Relaxed structures: In0.25Ga0.75As/In0.4375Al0.5625P on GaAs(001)

Each layer is strained to the substrate's lattice, and an alloy is one quasirandom cell.

A superlattice of the two layers (Al14As24Ga17In17P24), relaxed in r2SCAN:
96
Lattice="7.9917 0 0 0 7.9917 0 0 0 34.4758" pbc="T T T"
Ga 4.048 4.006 0.741
Ga 7.933 4.007 0.673
Ga 4.059 7.978 0.744
In 7.933 7.973 0.687
As 1.977 3.994 2.017
As 2.081 0.001 2.108
As 6.008 4.005 2.231
As 5.92 7.986 2.322
In 2.002 2.023 3.684
Ga 5.985 2.018 3.706
In 2.003 5.968 3.682
Ga 5.987 5.976 3.694
As 4.081 2.009 5.23
As 7.903 1.999 5.22
As 4.096 5.981 5.205
As 7.891 5.992 5.195
Ga 4.042 4.009 6.616
Ga 7.94 4.009 6.619
Ga 4.044 7.976 6.618
Ga 7.943 7.977 6.619
As 2.006 4.079 7.95
As 1.997 7.904 7.971
As 5.995 0.002 8.101
As 5.98 3.995 8.081
In 2.015 2.008 9.5
Ga 5.983 2.013 9.5
Ga 2.015 5.976 9.479
Ga 5.986 5.981 9.494
As 7.985 5.908 10.881
As 4.015 5.994 10.94
As 4.105 1.994 11.03
As 7.887 2.087 10.975
Ga 4.043 4.013 12.397
Ga 7.933 4.02 12.432
Ga 4.057 7.971 12.405
In 7.938 7.969 12.451
As 2.012 3.998 13.729
As 2.12 0.001 13.823
As 5.96 4.015 13.937
As 5.876 7.983 14.026
In 2.066 2.025 15.402
Ga 5.922 2.019 15.41
In 2.069 5.97 15.403
Ga 5.925 5.981 15.41
As 7.899 2 16.812
As 7.894 5.994 16.795
As 4.089 2.008 17.042
As 4.103 5.985 17.025
Al 4.043 4.008 18.446
In 7.937 4.008 18.434
In 7.941 7.981 18.434
Al 4.046 7.979 18.455
P 2.1 4.087 19.777
P 2.092 7.903 19.802
P 5.896 0.006 19.948
P 5.879 3.992 19.925
In 2.049 2.014 21.237
Al 5.945 2.014 21.248
Al 2.044 5.98 21.19
Al 5.947 5.98 21.229
P 0.006 5.896 22.457
P 7.886 2.096 22.585
P 3.988 5.994 22.592
P 4.108 1.998 22.724
Al 7.958 4.035 23.942
Al 4.019 4.032 23.959
Al 4.023 7.956 23.961
In 7.954 7.955 23.953
P 2.001 4 25.205
P 2.102 0.001 25.296
P 5.979 4.111 25.317
P 5.876 7.883 25.409
In 2.057 2.023 26.789
In 5.94 2.021 26.79
In 2.054 5.974 26.791
Al 5.946 5.977 26.791
P 7.888 5.992 28.107
P 0.005 1.999 28.228
P 4.111 5.982 28.306
P 3.996 2.003 28.426
Al 4.022 4.027 29.675
In 7.957 4.035 29.69
Al 4.025 7.954 29.687
In 7.961 7.951 29.687
P 2.11 4.117 31.043
P 5.87 4 31.138
P 2.1 7.87 31.069
P 5.889 7.986 31.163
Al 5.942 2.013 32.446
In 2.057 2.012 32.453
Al 2.055 5.977 32.487
Al 5.946 5.976 32.457
P 7.974 5.897 33.7
P 7.881 2.09 33.768
P 4.118 1.995 33.936
P 4.027 5.992 33.869
